Relaxed structures: Pm-3m ScPt(110) on Fm-3m KH(100)

6 cells of ScPt(110) on 6 of KH(100), with [1-12] along [011]; the film is strained by +4.9% and −1.1% in the plane and −1.4% along its normal. The learned potential PET-MAD placed the film on the substrate, for up to three pairs of terminations. DFT then relaxed up to 6 Å on each side of the interface, with the rest of the substrate held and the rest of the film rigid, and the same atoms of each slab alone.

The interface (42 H, 42 K, 30 Pt and 30 Sc atoms), relaxed in r2SCAN+rVV10:
144
Lattice="7.9528 0 0 0 11.9292 0 0 0 43.2" pbc="T T F"
K 0 0 7.204
K 3.976 0 7.204
K 0 3.976 7.204
K 3.976 3.976 7.204
K 0 7.953 7.204
K 3.976 7.953 7.204
H 1.983 1.987 7.25
H 5.959 1.987 7.25
H 1.983 5.963 7.25
H 5.959 5.963 7.25
H 1.983 9.94 7.25
H 5.959 9.94 7.25
H 3.975 0.004 10.014
H 7.951 0.004 10.014
K 1.997 1.996 10.018
K 5.974 1.996 10.018
H 3.975 3.98 10.014
H 7.951 3.98 10.014
K 1.997 5.972 10.018
K 5.974 5.972 10.018
H 3.975 7.957 10.014
H 7.951 7.957 10.014
K 1.997 9.949 10.018
K 5.974 9.949 10.018
K 0 0 12.825
K 3.976 0 12.825
H 1.988 1.988 12.825
H 5.965 1.988 12.825
K 0 3.976 12.825
K 3.976 3.976 12.825
H 1.988 5.965 12.825
H 5.965 5.965 12.825
K 0 7.953 12.825
K 3.976 7.953 12.825
H 1.988 9.941 12.825
H 5.965 9.941 12.825
H 0 0 15.636
H 3.976 0 15.636
K 1.988 1.988 15.636
K 5.965 1.988 15.636
H 0 3.976 15.636
H 3.976 3.976 15.636
K 1.988 5.965 15.636
K 5.965 5.965 15.636
H 0 7.953 15.636
H 3.976 7.953 15.636
K 1.988 9.941 15.636
K 5.965 9.941 15.636
K 0 0 18.448
K 3.976 0 18.448
H 1.988 1.988 18.448
H 5.965 1.988 18.448
K 0 3.976 18.448
K 3.976 3.976 18.448
H 1.988 5.965 18.448
H 5.965 5.965 18.448
K 0 7.953 18.448
K 3.976 7.953 18.448
H 1.988 9.941 18.448
H 5.965 9.941 18.448
K 2.015 9.891 21.015
H 4.05 0.238 21.067
K 5.92 2.048 21.189
K 1.879 6.022 21.3
H 4.035 7.707 21.277
H 7.938 0.006 21.354
K 2.025 1.935 21.43
H 0.028 3.894 21.355
H 3.874 4.044 21.356
K 5.99 5.827 21.41
H 7.857 8.004 21.376
K 5.724 10.05 21.481
H 3.281 10.13 23.101
K 0.971 10.955 23.996
K 4.013 8.029 24.14
K 4.318 0.262 24.198
K 7.463 7.874 24.198
K 7.491 2.935 24.277
K 3.152 4.655 24.272
H 6.519 5.372 24.617
H 1.688 1.331 24.71
H 1.75 6.869 24.692
H 6.46 10.531 24.676
H 4.636 2.78 24.838
Sc 1.485 1.064 26.832
Sc 6.716 5.108 26.784
Sc 1.529 6.935 26.828
Sc 6.718 10.889 26.815
Sc 4.224 2.879 26.868
Pt 1.471 3.994 27.119
Pt 1.453 9.975 27.124
Pt 6.802 1.916 27.17
Pt 4.131 6.023 27.172
Pt 6.736 7.923 27.2
Sc 4.088 8.996 27.222
Pt 4.08 11.898 27.247
Sc 5.461 1.006 29.242
Pt 2.79 2.013 29.2
Sc 0.133 3.03 29.188
Pt 5.448 3.98 29.177
Sc 2.791 4.949 29.195
Pt 0.13 5.971 29.18
Pt 2.724 7.88 29.248
Sc 0.144 8.964 29.197
Pt 0.141 11.926 29.189
Sc 5.448 6.941 29.272
Pt 5.483 10.018 29.263
Sc 2.729 10.994 29.272
Pt 4.104 0.017 31.478
Sc 1.453 1.011 31.478
Pt 6.755 2.005 31.478
Sc 4.104 2.999 31.478
Pt 1.453 3.993 31.478
Sc 6.755 4.987 31.478
Pt 4.104 5.981 31.478
Sc 1.453 6.976 31.478
Pt 6.755 7.97 31.478
Sc 4.104 8.964 31.478
Pt 1.453 9.958 31.478
Sc 6.755 10.952 31.478
Sc 5.435 1.003 33.742
Sc 0.133 2.991 33.742
Sc 2.784 4.979 33.742
Sc 5.435 6.968 33.742
Sc 0.133 8.956 33.742
Sc 2.784 10.944 33.742
Pt 0.133 0.005 33.783
Pt 2.784 1.993 33.783
Pt 5.435 3.981 33.783
Pt 0.133 5.97 33.783
Pt 2.784 7.958 33.783
Pt 5.435 9.946 33.783
Pt 4.106 0.009 35.806
Pt 6.757 1.997 35.806
Pt 1.455 3.986 35.806
Pt 4.106 5.974 35.806
Pt 6.757 7.962 35.806
Pt 1.455 9.95 35.806
Sc 1.458 1.005 36.014
Sc 4.109 2.993 36.014
Sc 6.76 4.981 36.014
Sc 1.458 6.97 36.014
Sc 4.109 8.958 36.014
Sc 6.76 10.946 36.014

The strained slab of Pm-3m ScPt(110) alone (30 Pt and 30 Sc atoms), relaxed in r2SCAN+rVV10:
60
Lattice="7.9528 0 0 0 11.9292 0 0 0 22.4" pbc="T T F"
Sc 1.393 1.009 6.664
Sc 4.044 2.997 6.664
Sc 6.695 4.986 6.664
Sc 1.393 6.974 6.664
Sc 4.044 8.962 6.664
Sc 6.695 10.95 6.664
Pt 4.041 0.013 6.872
Pt 6.692 2.001 6.872
Pt 1.39 3.989 6.872
Pt 4.041 5.978 6.872
Pt 6.692 7.966 6.872
Pt 1.39 9.954 6.872
Pt 0.068 0.013 8.894
Sc 5.369 1.007 8.937
Pt 2.718 2.001 8.894
Sc 0.067 2.995 8.937
Pt 5.369 3.989 8.894
Sc 2.718 4.983 8.937
Pt 0.068 5.977 8.894
Sc 5.369 6.971 8.937
Pt 2.718 7.965 8.894
Sc 0.067 8.96 8.937
Pt 5.369 9.954 8.894
Sc 2.718 10.948 8.937
Pt 4.041 0.018 11.2
Sc 1.39 1.012 11.2
Pt 6.692 2.006 11.2
Sc 4.041 3 11.2
Pt 1.39 3.994 11.2
Sc 6.692 4.988 11.2
Pt 4.041 5.982 11.2
Sc 1.39 6.976 11.2
Pt 6.692 7.971 11.2
Sc 4.041 8.965 11.2
Pt 1.39 9.959 11.2
Sc 6.692 10.953 11.2
Pt 0.07 0.006 13.504
Sc 5.372 1.004 13.463
Pt 2.721 1.994 13.504
Sc 0.07 2.992 13.463
Pt 5.372 3.982 13.504
Sc 2.721 4.98 13.463
Pt 0.07 5.971 13.504
Sc 5.372 6.969 13.463
Pt 2.721 7.959 13.504
Sc 0.07 8.957 13.463
Pt 5.372 9.947 13.504
Sc 2.721 10.945 13.463
Pt 4.044 0.01 15.528
Pt 6.695 1.998 15.528
Pt 1.393 3.987 15.528
Pt 4.044 5.975 15.528
Pt 6.695 7.963 15.528
Pt 1.393 9.951 15.528
Sc 1.395 1.006 15.736
Sc 4.046 2.994 15.736
Sc 6.697 4.982 15.736
Sc 1.395 6.971 15.736
Sc 4.046 8.959 15.736
Sc 6.697 10.947 15.736
